Relaxed structures: In0.5Ga0.5P/In0.0625Al0.625Ga0.3125As on GaAs(001)

Each layer is strained to the substrate's lattice, and an alloy is one quasirandom cell.

A superlattice of the two layers (Al15As24Ga19In14P24), relaxed in r2SCAN:
96
Lattice="7.9917 0 0 0 7.9917 0 0 0 34.1623" pbc="T T T"
Ga 4.025 4.035 0.637
Ga 7.952 4.045 0.643
Ga 4.036 7.946 0.664
In 7.959 7.95 0.7
P 1.996 4.004 1.89
P 2.121 0 2.022
P 5.984 4.107 2.008
P 5.874 7.878 2.14
In 2.046 2.045 3.49
In 5.956 2.036 3.494
Ga 5.948 5.949 3.496
In 2.035 5.954 3.497
P 7.88 5.988 4.844
P 0.006 1.992 4.959
P 4.103 5.883 4.972
P 4 2.111 5.087
Ga 4.037 4.034 6.442
In 7.957 4.028 6.431
In 7.949 7.949 6.435
In 4.032 7.959 6.437
P 2.108 4.103 7.797
P 5.889 3.999 7.912
P 1.995 7.88 7.917
P 5.989 0.005 8.032
In 2.035 2.033 9.263
Ga 5.953 2.039 9.285
Ga 2.04 5.951 9.257
Ga 5.962 5.961 9.271
P 0.005 5.88 10.516
P 7.887 2.117 10.623
P 4.001 5.987 10.638
P 4.1 1.999 10.746
Ga 4.025 4.027 12.009
Ga 7.957 4.036 11.986
Ga 4.035 7.954 12.008
In 7.964 7.961 11.96
P 2.092 0.001 13.33
P 1.99 4.001 13.256
P 5.995 4.102 13.363
P 5.911 7.887 13.436
In 2.016 2.022 14.827
In 5.978 2.017 14.822
In 2.013 5.976 14.831
Ga 5.977 5.976 14.813
P 7.874 5.992 16.236
P 4.113 5.975 16.27
P 3.999 2.01 16.392
P 7.99 1.999 16.356
Al 4.037 4.027 17.632
Al 7.949 4.028 17.598
Al 4.037 7.956 17.606
Al 7.949 7.958 17.594
As 1.989 4.116 18.945
As 1.995 7.869 18.935
As 6.003 4 19.085
As 5.997 7.985 19.077
In 1.994 1.996 20.428
Ga 5.996 1.999 20.497
Ga 1.994 5.992 20.485
Al 5.997 5.992 20.503
As 0.003 5.998 21.919
As 3.992 5.997 21.915
As 4.068 1.993 21.977
As 7.918 1.993 21.982
Ga 4.003 4.006 23.353
Ga 7.984 4.006 23.354
Al 4.004 7.98 23.359
Al 7.983 7.98 23.36
As 1.997 4 24.768
As 5.993 4.005 24.783
As 1.996 7.99 24.763
As 5.994 7.982 24.777
Ga 1.995 1.997 26.186
Al 5.995 1.994 26.184
Al 1.994 5.999 26.192
Al 5.995 5.997 26.185
As 3.998 1.99 27.606
As 7.988 1.997 27.618
As 4.006 6.002 27.59
As 7.979 5.994 27.602
Al 4.006 4.005 28.994
Al 7.977 4.005 29.026
Al 4.007 7.983 29.027
Al 7.978 7.983 29.031
As 5.973 3.993 30.445
As 2.013 4.071 30.377
As 1.998 7.913 30.407
As 5.991 0.007 30.475
In 2.017 2.009 31.942
Ga 5.975 2.014 31.899
Ga 2.017 5.978 31.885
Al 5.98 5.982 31.874
As 7.988 5.918 33.254
As 4.005 5.997 33.327
As 7.876 2.081 33.392
As 4.112 1.988 33.463
